Relaxed structures from a DFT study of F at the coincidence interface of Ir(111) with two sheets of graphene

They can include metastable forms and reference structures, such as a clean host or a free molecule. Learned potentials proposed many of the starting structures, and made any amorphous part.

A periodic cell (C64FIr78), relaxed in r2SCAN+rVV10 with the first 45 atoms held:
143
Lattice="9.4881 2.3477 0 -6.7772 7.0431 0 0 0 21.2201" pbc="T T T"
C 3.05 2.923 15.639
C 5.421 3.511 15.639
C 4.066 3.901 15.63
C 3.727 5.27 15.639
C 1.017 0.967 15.684
C 3.389 1.554 15.655
C 5.76 2.142 15.655
C 0.678 2.336 15.676
C -0.678 2.728 15.681
C 8.132 2.728 15.684
C 1.695 3.314 15.655
C -1.017 4.097 15.677
C 7.792 4.097 15.676
C -2.373 4.488 15.678
C 6.437 4.489 15.655
C 1.356 4.683 15.658
C 0 5.075 15.678
C 2.372 5.661 15.655
C -2.712 5.858 15.677
C 6.098 5.858 15.658
C -4.067 6.249 15.681
C 4.743 6.248 15.655
C -0.339 6.445 15.677
C -1.695 6.837 15.678
C 2.033 7.031 15.676
C 0.677 7.423 15.681
C -4.405 7.619 15.676
C 4.404 7.618 15.676
C 3.049 8.009 15.684
C -2.033 8.207 15.658
C 0.338 8.793 15.676
C 2.71 9.379 15.696
Ir -1.356 2.334 19.129
Ir 1.353 2.339 19.13
Ir 4.063 2.337 19.133
Ir 6.775 2.333 19.13
Ir -2.71 4.682 19.129
Ir 0 4.686 19.129
Ir 2.712 4.686 19.133
Ir 5.422 4.681 19.133
Ir -4.069 7.033 19.129
Ir -1.358 7.031 19.129
Ir 1.357 7.033 19.129
Ir 4.069 7.032 19.13
Ir 2.71 9.379 19.128
Ir -0.003 1.556 0.076
Ir 2.708 1.555 0.079
Ir 5.421 1.557 0.074
Ir -1.357 3.903 0.073
Ir 1.352 3.905 0.073
Ir 4.065 3.905 0.074
Ir 6.777 3.903 0.075
Ir -5.425 6.254 0.075
Ir -2.713 6.253 0.07
Ir -0.003 6.254 0.078
Ir 2.709 6.255 0.073
Ir 5.422 6.253 0.078
Ir 1.354 8.601 0.076
Ir 1.351 0.776 2.275
Ir -2.713 3.122 2.273
Ir 0 3.125 2.273
Ir 2.707 3.125 2.27
Ir 5.418 3.125 2.272
Ir 8.131 3.123 2.275
Ir -4.069 5.466 2.266
Ir -1.352 5.473 2.265
Ir 1.355 5.472 2.27
Ir 4.064 5.47 2.27
Ir -2.717 7.823 2.265
Ir 0 7.821 2.273
Ir 2.709 7.816 2.273
Ir -1.36 2.342 4.495
Ir 1.353 2.336 4.494
Ir 4.062 2.335 4.493
Ir 6.775 2.34 4.494
Ir -2.705 4.695 4.484
Ir -0.008 4.694 4.493
Ir 2.709 4.69 4.484
Ir 5.425 4.693 4.492
Ir -4.068 7.031 4.491
Ir -1.367 7.041 4.484
Ir 1.346 7.04 4.494
Ir 4.072 7.04 4.493
Ir 2.709 9.386 4.495
Ir -0.005 1.558 6.691
Ir 2.708 1.577 6.718
Ir 5.418 1.56 6.687
Ir -1.359 3.907 6.687
Ir 1.353 3.909 6.674
Ir 4.065 3.908 6.674
Ir 6.776 3.906 6.69
Ir 0.012 6.247 6.718
Ir 5.405 6.244 6.718
Ir -5.425 6.254 6.686
Ir -2.712 6.253 6.679
Ir 2.707 6.256 6.67
Ir 1.351 8.606 6.691
Ir 2.712 3.052 8.832
Ir 1.285 5.51 8.83
Ir 4.122 5.517 8.83
Ir 1.349 0.766 8.861
Ir -2.703 3.131 8.864
Ir -0.018 3.11 8.856
Ir 5.44 3.119 8.859
Ir 8.128 3.13 8.869
Ir -4.062 5.483 8.859
Ir -1.372 5.475 8.863
Ir -2.711 7.807 8.863
Ir -0.015 7.832 8.864
Ir 2.701 7.85 8.852
F 2.699 4.778 10.328
C -0.219 1.28 12.407
C -1.575 1.671 12.389
C 4.524 2.455 12.438
C -1.913 3.041 12.384
C 6.897 3.041 12.385
C -3.27 3.433 12.403
C 5.541 3.432 12.423
C -0.897 4.019 12.408
C -3.608 4.803 12.4
C -4.964 5.193 12.429
C -1.236 5.389 12.391
C -2.592 5.781 12.378
C -0.217 6.366 12.416
C -5.303 6.563 12.411
C -6.657 6.953 12.411
C -2.931 7.151 12.385
C -4.287 7.542 12.409
C -0.557 7.736 12.381
C -1.914 8.129 12.386
C 1.815 8.322 12.414
C 0.46 8.714 12.389
C 2.152 1.868 12.46
C 0.797 2.258 12.451
C 3.169 2.846 12.514
C 0.459 3.629 12.473
C 5.202 4.803 12.465
C 1.136 5.974 12.495
C 3.51 6.562 12.5
C 2.154 6.952 12.475
C 2.832 4.212 12.606
C 1.473 4.604 12.564
C 3.85 5.193 12.562

A periodic cell (C64FIr78), relaxed in r2SCAN+rVV10 with the first 45 atoms held:
143
Lattice="9.4881 2.3477 0 -6.7772 7.0431 0 0 0 21.2201" pbc="T T T"
C 3.05 2.923 15.639
C 5.421 3.511 15.639
C 4.066 3.901 15.63
C 3.727 5.27 15.639
C 1.017 0.967 15.684
C 3.389 1.554 15.655
C 5.76 2.142 15.655
C 0.678 2.336 15.676
C -0.678 2.728 15.681
C 8.132 2.728 15.684
C 1.695 3.314 15.655
C -1.017 4.097 15.677
C 7.792 4.097 15.676
C -2.373 4.488 15.678
C 6.437 4.489 15.655
C 1.356 4.683 15.658
C 0 5.075 15.678
C 2.372 5.661 15.655
C -2.712 5.858 15.677
C 6.098 5.858 15.658
C -4.067 6.249 15.681
C 4.743 6.248 15.655
C -0.339 6.445 15.677
C -1.695 6.837 15.678
C 2.033 7.031 15.676
C 0.677 7.423 15.681
C -4.405 7.619 15.676
C 4.404 7.618 15.676
C 3.049 8.009 15.684
C -2.033 8.207 15.658
C 0.338 8.793 15.676
C 2.71 9.379 15.696
Ir -1.356 2.334 19.129
Ir 1.353 2.339 19.13
Ir 4.063 2.337 19.133
Ir 6.775 2.333 19.13
Ir -2.71 4.682 19.129
Ir 0 4.686 19.129
Ir 2.712 4.686 19.133
Ir 5.422 4.681 19.133
Ir -4.069 7.033 19.129
Ir -1.358 7.031 19.129
Ir 1.357 7.033 19.129
Ir 4.069 7.032 19.13
Ir 2.71 9.379 19.128
Ir 0 1.551 0.072
Ir 2.709 1.55 0.071
Ir 5.421 1.552 0.072
Ir -1.355 3.9 0.072
Ir 1.354 3.9 0.073
Ir 4.066 3.899 0.075
Ir 6.778 3.9 0.072
Ir -5.422 6.248 0.073
Ir -2.712 6.247 0.073
Ir -0.002 6.249 0.07
Ir 2.711 6.249 0.075
Ir 5.423 6.249 0.07
Ir 1.355 8.595 0.072
Ir 1.356 0.768 2.269
Ir -2.711 3.115 2.268
Ir -0.001 3.113 2.267
Ir 2.714 3.116 2.261
Ir 5.425 3.115 2.266
Ir 8.133 3.115 2.269
Ir -4.067 5.464 2.267
Ir -1.355 5.462 2.266
Ir 1.355 5.46 2.261
Ir 4.065 5.465 2.261
Ir -2.709 7.811 2.266
Ir 0.001 7.81 2.268
Ir 2.71 7.813 2.268
Ir -1.357 2.332 4.486
Ir 1.363 2.334 4.475
Ir 4.067 2.329 4.487
Ir 6.776 2.328 4.486
Ir -2.711 4.678 4.487
Ir 0 4.678 4.488
Ir 2.711 4.677 4.494
Ir 5.414 4.682 4.471
Ir -4.065 7.025 4.487
Ir -1.355 7.024 4.487
Ir 1.356 7.017 4.475
Ir 4.068 7.025 4.488
Ir 2.714 9.372 4.486
Ir 0.005 1.55 6.68
Ir 2.716 1.548 6.676
Ir 5.425 1.543 6.686
Ir -1.356 3.893 6.687
Ir 1.359 3.89 6.679
Ir 4.07 3.895 6.677
Ir 6.774 3.894 6.683
Ir -5.418 6.242 6.685
Ir -2.709 6.239 6.687
Ir 0.002 6.237 6.678
Ir 2.71 6.238 6.676
Ir 5.421 6.239 6.676
Ir 1.357 8.582 6.678
Ir 8.135 3.107 8.748
Ir 1.387 0.765 8.836
Ir -2.724 3.128 8.843
Ir 0.016 3.134 8.842
Ir 5.4 3.108 8.844
Ir -0.011 7.78 8.839
Ir 2.727 7.778 8.835
Ir 2.713 3.106 8.858
Ir -4.068 5.457 8.859
Ir -1.355 5.454 8.862
Ir 1.358 5.46 8.858
Ir 4.07 5.453 8.857
Ir -2.706 7.805 8.86
F 8.23 3.038 10.63
C 2.408 0.648 12.448
C 4.782 1.235 12.422
C 2.069 2.016 12.448
C 4.443 2.603 12.421
C 3.086 2.994 12.388
C -3.351 3.581 12.442
C 2.748 4.365 12.38
C 1.392 4.756 12.393
C -3.691 4.951 12.399
C 5.121 4.952 12.431
C -5.047 5.344 12.438
C 3.765 5.343 12.384
C -1.318 5.538 12.392
C -2.674 5.93 12.391
C 1.054 6.127 12.421
C -0.3 6.517 12.421
C 3.426 6.714 12.428
C -3.013 7.3 12.394
C 0.713 2.406 12.528
C -1.996 3.188 12.523
C 5.463 3.581 12.488
C 0.375 3.777 12.451
C -0.979 4.168 12.452
C -5.388 6.714 12.51
C 2.07 7.108 12.481
C -0.638 7.889 12.474
C 0.042 0.06 12.648
C 7.151 1.819 12.61
C 6.81 3.192 12.635
C 1.733 8.47 12.615
C -0.297 1.435 12.676
C -1.659 1.827 12.672

A periodic cell (C64FIr77), relaxed in r2SCAN+rVV10 with the first 45 atoms held:
142
Lattice="9.4881 2.3477 0 -6.7772 7.0431 0 0 0 21.2201" pbc="T T T"
C 3.05 2.923 15.639
C 5.421 3.511 15.639
C 4.066 3.901 15.63
C 3.727 5.27 15.639
C 1.017 0.967 15.684
C 3.389 1.554 15.655
C 5.76 2.142 15.655
C 0.678 2.336 15.676
C -0.678 2.728 15.681
C 8.132 2.728 15.684
C 1.695 3.314 15.655
C -1.017 4.097 15.677
C 7.792 4.097 15.676
C -2.373 4.488 15.678
C 6.437 4.489 15.655
C 1.356 4.683 15.658
C 0 5.075 15.678
C 2.372 5.661 15.655
C -2.712 5.858 15.677
C 6.098 5.858 15.658
C -4.067 6.249 15.681
C 4.743 6.248 15.655
C -0.339 6.445 15.677
C -1.695 6.837 15.678
C 2.033 7.031 15.676
C 0.677 7.423 15.681
C -4.405 7.619 15.676
C 4.404 7.618 15.676
C 3.049 8.009 15.684
C -2.033 8.207 15.658
C 0.338 8.793 15.676
C 2.71 9.379 15.696
Ir -1.356 2.334 19.129
Ir 1.353 2.339 19.13
Ir 4.063 2.337 19.133
Ir 6.775 2.333 19.13
Ir -2.71 4.682 19.129
Ir 0 4.686 19.129
Ir 2.712 4.686 19.133
Ir 5.422 4.681 19.133
Ir -4.069 7.033 19.129
Ir -1.358 7.031 19.129
Ir 1.357 7.033 19.129
Ir 4.069 7.032 19.13
Ir 2.71 9.379 19.128
Ir -0.004 1.555 0.084
Ir 2.707 1.554 0.079
Ir 5.42 1.554 0.073
Ir -1.354 3.899 0.087
Ir 1.354 3.9 0.077
Ir 4.066 3.903 0.079
Ir 6.778 3.905 0.085
Ir -5.425 6.25 0.078
Ir -2.713 6.249 0.073
Ir -0.001 6.249 0.075
Ir 2.709 6.251 0.077
Ir 5.422 6.252 0.076
Ir 1.353 8.599 0.081
Ir 1.361 0.772 2.272
Ir -2.712 3.129 2.287
Ir 0.009 3.118 2.291
Ir 2.715 3.12 2.277
Ir 5.421 3.118 2.273
Ir 8.123 3.11 2.281
Ir -4.066 5.469 2.275
Ir -1.356 5.469 2.275
Ir 1.351 5.468 2.277
Ir 4.065 5.466 2.276
Ir -2.71 7.815 2.28
Ir -0.004 7.811 2.275
Ir 2.708 7.812 2.28
Ir -1.355 2.324 4.5
Ir 1.357 2.337 4.503
Ir 4.069 2.329 4.506
Ir 6.786 2.335 4.496
Ir -2.712 4.676 4.497
Ir -0.006 4.683 4.51
Ir 2.71 4.681 4.5
Ir 5.418 4.678 4.501
Ir -6.764 7.035 4.488
Ir -4.06 7.034 4.508
Ir -1.362 7.032 4.502
Ir 1.354 7.036 4.506
Ir 4.065 7.032 4.501
Ir 5.398 1.532 6.739
Ir 0.001 1.556 6.678
Ir -1.361 3.918 6.705
Ir 1.349 3.909 6.691
Ir 4.062 3.871 6.705
Ir 6.773 3.9 6.681
Ir 2.701 6.247 6.696
Ir 5.415 6.245 6.679
Ir -5.402 6.266 6.701
Ir -2.718 6.277 6.747
Ir -0.034 6.265 6.71
Ir 1.34 8.591 6.703
Ir 2.744 1.54 6.754
Ir 1.331 0.77 8.842
Ir 2.692 3.152 8.846
Ir 5.434 3.181 8.845
Ir -4.133 5.418 8.836
Ir -2.738 3.115 8.859
Ir 0.017 3.12 8.857
Ir 8.152 3.122 8.854
Ir -1.405 5.344 8.876
Ir 1.365 5.451 8.876
Ir 4.06 5.465 8.877
Ir 2.698 7.839 8.865
Ir 0.069 7.905 8.862
F -1.507 7.104 9.989
C 2.062 2.007 12.339
C 4.436 2.592 12.343
C 3.079 2.985 12.318
C -3.358 3.572 12.342
C 5.453 3.572 12.338
C 2.741 4.355 12.319
C 1.385 4.746 12.342
C 5.114 4.942 12.325
C 3.758 5.333 12.32
C 3.419 6.703 12.347
C 0.03 0.051 12.379
C 2.403 0.638 12.358
C 4.775 1.225 12.4
C -0.309 1.42 12.372
C -1.664 1.81 12.366
C 7.147 1.81 12.402
C 0.707 2.398 12.351
C -2.003 3.18 12.355
C 6.809 3.18 12.371
C 0.369 3.767 12.353
C -0.987 4.159 12.371
C -3.697 4.943 12.353
C -5.053 5.334 12.355
C -1.325 5.529 12.397
C -2.681 5.921 12.387
C 1.047 6.116 12.373
C -0.308 6.507 12.417
C -5.392 6.703 12.365
C 2.065 7.095 12.373
C -3.019 7.29 12.387
C -0.647 7.877 12.426
C 1.726 8.463 12.392

A periodic cell (C64FIr78), relaxed in r2SCAN+rVV10 with the first 45 atoms held:
143
Lattice="9.4881 2.3477 0 -6.7772 7.0431 0 0 0 21.2201" pbc="T T T"
C 3.05 2.923 15.639
C 5.421 3.511 15.639
C 4.066 3.901 15.63
C 3.727 5.27 15.639
C 1.017 0.967 15.684
C 3.389 1.554 15.655
C 5.76 2.142 15.655
C 0.678 2.336 15.676
C -0.678 2.728 15.681
C 8.132 2.728 15.684
C 1.695 3.314 15.655
C -1.017 4.097 15.677
C 7.792 4.097 15.676
C -2.373 4.488 15.678
C 6.437 4.489 15.655
C 1.356 4.683 15.658
C 0 5.075 15.678
C 2.372 5.661 15.655
C -2.712 5.858 15.677
C 6.098 5.858 15.658
C -4.067 6.249 15.681
C 4.743 6.248 15.655
C -0.339 6.445 15.677
C -1.695 6.837 15.678
C 2.033 7.031 15.676
C 0.677 7.423 15.681
C -4.405 7.619 15.676
C 4.404 7.618 15.676
C 3.049 8.009 15.684
C -2.033 8.207 15.658
C 0.338 8.793 15.676
C 2.71 9.379 15.696
Ir -1.356 2.334 19.129
Ir 1.353 2.339 19.13
Ir 4.063 2.337 19.133
Ir 6.775 2.333 19.13
Ir -2.71 4.682 19.129
Ir 0 4.686 19.129
Ir 2.712 4.686 19.133
Ir 5.422 4.681 19.133
Ir -4.069 7.033 19.129
Ir -1.358 7.031 19.129
Ir 1.357 7.033 19.129
Ir 4.069 7.032 19.13
Ir 2.71 9.379 19.128
Ir -0.002 1.554 0.08
Ir 2.709 1.556 0.074
Ir 5.421 1.556 0.076
Ir -1.357 3.902 0.072
Ir 1.355 3.903 0.073
Ir 4.066 3.903 0.076
Ir 6.776 3.902 0.076
Ir -5.423 6.252 0.071
Ir -2.714 6.252 0.078
Ir -0.001 6.253 0.072
Ir 2.711 6.253 0.079
Ir 5.421 6.25 0.074
Ir 1.354 8.6 0.075
Ir 1.351 0.777 2.267
Ir -2.71 3.123 2.273
Ir -0.002 3.123 2.271
Ir 2.708 3.123 2.273
Ir 5.421 3.121 2.275
Ir 8.13 3.122 2.275
Ir -4.062 5.471 2.266
Ir -1.354 5.47 2.271
Ir 1.354 5.468 2.271
Ir 4.066 5.467 2.274
Ir -2.71 7.818 2.274
Ir 0 7.814 2.273
Ir 2.709 7.812 2.267
Ir -1.356 2.332 4.495
Ir 1.353 2.331 4.495
Ir 4.066 2.337 4.495
Ir 6.777 2.34 4.496
Ir -2.717 4.69 4.494
Ir 0 4.686 4.486
Ir 2.716 4.69 4.494
Ir 5.42 4.686 4.495
Ir -4.075 7.037 4.487
Ir -1.363 7.036 4.495
Ir 1.363 7.037 4.495
Ir 4.073 7.039 4.485
Ir 2.711 9.375 4.49
Ir -0.001 1.574 6.721
Ir 2.711 1.555 6.688
Ir 5.42 1.559 6.693
Ir -1.356 3.904 6.675
Ir 1.356 3.904 6.675
Ir 4.067 3.902 6.692
Ir 6.773 3.902 6.692
Ir -5.422 6.249 6.679
Ir -2.696 6.242 6.72
Ir 2.695 6.24 6.721
Ir 5.42 6.25 6.688
Ir -0.001 6.252 6.674
Ir 1.354 8.599 6.688
Ir 0.005 3.05 8.834
Ir -1.423 5.503 8.833
Ir 1.414 5.511 8.834
Ir 1.359 0.759 8.861
Ir -2.729 3.107 8.859
Ir 2.734 3.111 8.86
Ir 5.42 3.124 8.874
Ir 8.129 3.112 8.863
Ir -4.082 5.469 8.862
Ir 4.075 5.473 8.866
Ir -2.723 7.824 8.866
Ir -0.007 7.846 8.857
Ir 2.717 7.828 8.859
F 0.012 4.742 10.332
C -0.29 1.334 12.448
C -1.645 1.724 12.432
C 2.082 1.922 12.428
C 4.454 2.508 12.368
C 3.098 2.899 12.403
C 6.828 3.094 12.386
C -3.339 3.487 12.406
C 5.472 3.486 12.362
C 2.759 4.269 12.438
C -3.678 4.856 12.411
C 5.133 4.857 12.369
C -5.034 5.248 12.394
C 3.776 5.248 12.39
C -2.66 5.834 12.446
C -5.373 6.617 12.406
C 3.438 6.617 12.406
C -6.728 7.008 12.417
C 2.082 7.007 12.44
C -3 7.204 12.403
C -4.357 7.596 12.401
C -0.628 7.788 12.42
C -1.984 8.182 12.39
C 1.744 8.377 12.418
C 0.389 8.768 12.404
C 0.726 2.313 12.487
C -1.983 3.096 12.463
C 1.407 4.659 12.535
C -1.308 5.443 12.526
C 1.067 6.03 12.51
C -0.29 6.421 12.503
C 0.389 3.678 12.567
C -0.97 4.071 12.559

A periodic cell (C64FIr78), relaxed in r2SCAN+rVV10 with the first 45 atoms held:
143
Lattice="9.4881 2.3477 0 -6.7772 7.0431 0 0 0 21.2201" pbc="T T T"
C 3.05 2.923 15.639
C 5.421 3.511 15.639
C 4.066 3.901 15.63
C 3.727 5.27 15.639
C 1.017 0.967 15.684
C 3.389 1.554 15.655
C 5.76 2.142 15.655
C 0.678 2.336 15.676
C -0.678 2.728 15.681
C 8.132 2.728 15.684
C 1.695 3.314 15.655
C -1.017 4.097 15.677
C 7.792 4.097 15.676
C -2.373 4.488 15.678
C 6.437 4.489 15.655
C 1.356 4.683 15.658
C 0 5.075 15.678
C 2.372 5.661 15.655
C -2.712 5.858 15.677
C 6.098 5.858 15.658
C -4.067 6.249 15.681
C 4.743 6.248 15.655
C -0.339 6.445 15.677
C -1.695 6.837 15.678
C 2.033 7.031 15.676
C 0.677 7.423 15.681
C -4.405 7.619 15.676
C 4.404 7.618 15.676
C 3.049 8.009 15.684
C -2.033 8.207 15.658
C 0.338 8.793 15.676
C 2.71 9.379 15.696
Ir -1.356 2.334 19.129
Ir 1.353 2.339 19.13
Ir 4.063 2.337 19.133
Ir 6.775 2.333 19.13
Ir -2.71 4.682 19.129
Ir 0 4.686 19.129
Ir 2.712 4.686 19.133
Ir 5.422 4.681 19.133
Ir -4.069 7.033 19.129
Ir -1.358 7.031 19.129
Ir 1.357 7.033 19.129
Ir 4.069 7.032 19.13
Ir 2.71 9.379 19.128
Ir 0.001 1.555 0.074
Ir 2.711 1.554 0.076
Ir 5.421 1.555 0.076
Ir -1.355 3.904 0.072
Ir 1.357 3.904 0.079
Ir 4.067 3.902 0.075
Ir 6.778 3.902 0.073
Ir -5.421 6.252 0.075
Ir -2.711 6.251 0.075
Ir 0 6.252 0.073
Ir 2.712 6.252 0.071
Ir 5.421 6.252 0.079
Ir 1.356 8.597 0.079
Ir 1.356 0.774 2.274
Ir -2.706 3.121 2.271
Ir 0.002 3.119 2.271
Ir 2.714 3.118 2.274
Ir 5.427 3.122 2.273
Ir 8.134 3.122 2.272
Ir -4.062 5.47 2.275
Ir -1.353 5.466 2.273
Ir 1.357 5.463 2.266
Ir 4.074 5.47 2.266
Ir -2.708 7.816 2.274
Ir 0.001 7.816 2.274
Ir 2.709 7.82 2.267
Ir -1.351 2.337 4.486
Ir 1.365 2.342 4.494
Ir 4.069 2.337 4.495
Ir 6.782 2.33 4.494
Ir -2.713 4.687 4.495
Ir 0.012 4.688 4.495
Ir 2.723 4.691 4.484
Ir 5.421 4.689 4.493
Ir -4.062 7.032 4.496
Ir -1.351 7.034 4.496
Ir 1.361 7.025 4.488
Ir 4.065 7.035 4.49
Ir 2.713 9.372 4.496
Ir 0.008 1.555 6.673
Ir 2.719 1.554 6.692
Ir 5.423 1.554 6.692
Ir -1.35 3.902 6.675
Ir 1.346 3.893 6.72
Ir 4.07 3.902 6.687
Ir 6.783 3.902 6.675
Ir -5.417 6.249 6.688
Ir 2.715 6.247 6.679
Ir 5.441 6.24 6.719
Ir -2.707 6.252 6.693
Ir 0.004 6.25 6.689
Ir 1.358 8.616 6.721
Ir 8.145 3.049 8.832
Ir -2.771 3.153 8.832
Ir 0.068 3.16 8.833
Ir 1.386 0.76 8.856
Ir 2.729 3.123 8.865
Ir 5.41 3.107 8.859
Ir -4.074 5.474 8.865
Ir -1.357 5.493 8.859
Ir 1.367 5.478 8.861
Ir 4.057 5.469 8.864
Ir -2.707 7.816 8.873
Ir 0 7.807 8.865
Ir 2.718 7.8 8.86
F -1.281 2.356 10.333
C 2.331 0.611 12.404
C 4.705 1.198 12.368
C 7.078 1.784 12.444
C 1.991 1.98 12.416
C 4.366 2.568 12.37
C 3.009 2.958 12.369
C 5.383 3.546 12.423
C 2.67 4.328 12.369
C 1.314 4.717 12.395
C -3.767 4.915 12.414
C 5.044 4.915 12.421
C 3.688 5.306 12.37
C -1.395 5.5 12.415
C -2.751 5.894 12.401
C 0.977 6.088 12.383
C -0.378 6.479 12.386
C -5.462 6.677 12.425
C 3.349 6.677 12.385
C 1.994 7.067 12.393
C -3.09 7.263 12.372
C 4.365 7.655 12.398
C -0.716 7.85 12.383
C 1.655 8.436 12.447
C 0.636 2.37 12.5
C 9.448 2.372 12.487
C 6.739 3.154 12.503
C 0.298 3.74 12.473
C -1.058 4.131 12.503
C 6.061 5.893 12.473
C -0.379 1.391 12.568
C -2.076 3.155 12.57
C 7.751 4.129 12.607

A periodic cell (C64FIr78), relaxed in r2SCAN+rVV10 with the first 45 atoms held:
143
Lattice="9.4881 2.3477 0 -6.7772 7.0431 0 0 0 21.2201" pbc="T T T"
C 3.05 2.923 15.639
C 5.421 3.511 15.639
C 4.066 3.901 15.63
C 3.727 5.27 15.639
C 1.017 0.967 15.684
C 3.389 1.554 15.655
C 5.76 2.142 15.655
C 0.678 2.336 15.676
C -0.678 2.728 15.681
C 8.132 2.728 15.684
C 1.695 3.314 15.655
C -1.017 4.097 15.677
C 7.792 4.097 15.676
C -2.373 4.488 15.678
C 6.437 4.489 15.655
C 1.356 4.683 15.658
C 0 5.075 15.678
C 2.372 5.661 15.655
C -2.712 5.858 15.677
C 6.098 5.858 15.658
C -4.067 6.249 15.681
C 4.743 6.248 15.655
C -0.339 6.445 15.677
C -1.695 6.837 15.678
C 2.033 7.031 15.676
C 0.677 7.423 15.681
C -4.405 7.619 15.676
C 4.404 7.618 15.676
C 3.049 8.009 15.684
C -2.033 8.207 15.658
C 0.338 8.793 15.676
C 2.71 9.379 15.696
Ir -1.356 2.334 19.129
Ir 1.353 2.339 19.13
Ir 4.063 2.337 19.133
Ir 6.775 2.333 19.13
Ir -2.71 4.682 19.129
Ir 0 4.686 19.129
Ir 2.712 4.686 19.133
Ir 5.422 4.681 19.133
Ir -4.069 7.033 19.129
Ir -1.358 7.031 19.129
Ir 1.357 7.033 19.129
Ir 4.069 7.032 19.13
Ir 2.71 9.379 19.128
Ir -0.004 1.551 0.074
Ir 2.706 1.552 0.073
Ir 5.42 1.552 0.073
Ir -1.359 3.9 0.07
Ir 1.351 3.902 0.078
Ir 4.063 3.901 0.074
Ir 6.777 3.901 0.08
Ir -5.426 6.249 0.075
Ir -2.715 6.247 0.077
Ir -0.002 6.249 0.073
Ir 5.418 6.249 0.073
Ir 2.708 6.251 0.076
Ir 1.353 8.596 0.076
Ir 1.353 0.77 2.273
Ir -2.716 3.111 2.266
Ir 0.001 3.118 2.266
Ir 2.708 3.117 2.27
Ir 5.417 3.114 2.27
Ir 8.129 3.114 2.275
Ir -4.073 5.465 2.273
Ir -1.364 5.468 2.265
Ir 1.352 5.465 2.273
Ir 4.062 5.461 2.272
Ir -2.717 7.813 2.27
Ir -0.007 7.813 2.273
Ir 2.706 7.812 2.275
Ir -1.357 2.334 4.491
Ir 1.343 2.336 4.493
Ir 4.06 2.331 4.484
Ir 6.776 2.334 4.494
Ir -2.716 4.668 4.484
Ir -0.015 4.683 4.484
Ir 2.698 4.681 4.493
Ir 5.422 4.681 4.493
Ir -4.072 7.019 4.494
Ir -1.364 7.018 4.494
Ir 1.349 7.025 4.495
Ir 4.061 7.027 4.494
Ir 2.703 9.373 4.495
Ir -0.006 1.548 6.686
Ir 2.704 1.546 6.669
Ir 5.414 1.546 6.674
Ir -1.362 3.897 6.679
Ir 1.365 3.888 6.718
Ir 4.058 3.894 6.675
Ir 6.755 3.887 6.717
Ir -5.431 6.239 6.69
Ir -0.006 6.243 6.687
Ir 2.705 6.244 6.691
Ir 5.415 6.242 6.687
Ir -2.719 6.26 6.72
Ir 1.351 8.589 6.691
Ir 2.636 3.141 8.828
Ir 5.475 3.154 8.831
Ir -2.718 7.731 8.832
Ir 1.325 0.746 8.851
Ir -2.709 3.123 8.863
Ir -0.021 3.115 8.859
Ir 8.136 3.118 8.861
Ir -4.08 5.446 8.864
Ir -1.358 5.448 8.862
Ir 1.338 5.467 8.864
Ir 4.055 5.481 8.859
Ir 0.015 7.804 8.857
Ir 2.699 7.807 8.869
F 3.988 2.263 10.329
C -0.172 1.399 12.416
C -1.528 1.789 12.407
C 0.845 2.377 12.443
C -1.867 3.159 12.385
C 6.944 3.159 12.45
C -3.223 3.551 12.382
C 0.504 3.747 12.409
C -0.851 4.138 12.379
C 1.521 4.724 12.411
C -3.561 4.922 12.379
C 5.249 4.92 12.435
C -4.917 5.314 12.386
C 3.894 5.312 12.423
C -1.19 5.508 12.386
C -2.545 5.902 12.409
C 1.183 6.095 12.38
C -0.173 6.486 12.398
C -5.254 6.684 12.416
C 3.555 6.682 12.382
C -6.61 7.074 12.412
C 2.2 7.073 12.383
C 1.861 8.443 12.399
C 0.506 8.834 12.438
C 2.199 1.989 12.516
C 5.588 3.551 12.506
C 2.877 4.333 12.475
C -2.882 7.27 12.487
C -4.239 7.662 12.48
C -0.512 7.856 12.455
C -1.865 8.247 12.546
C 4.574 2.576 12.601
C 3.214 2.968 12.576
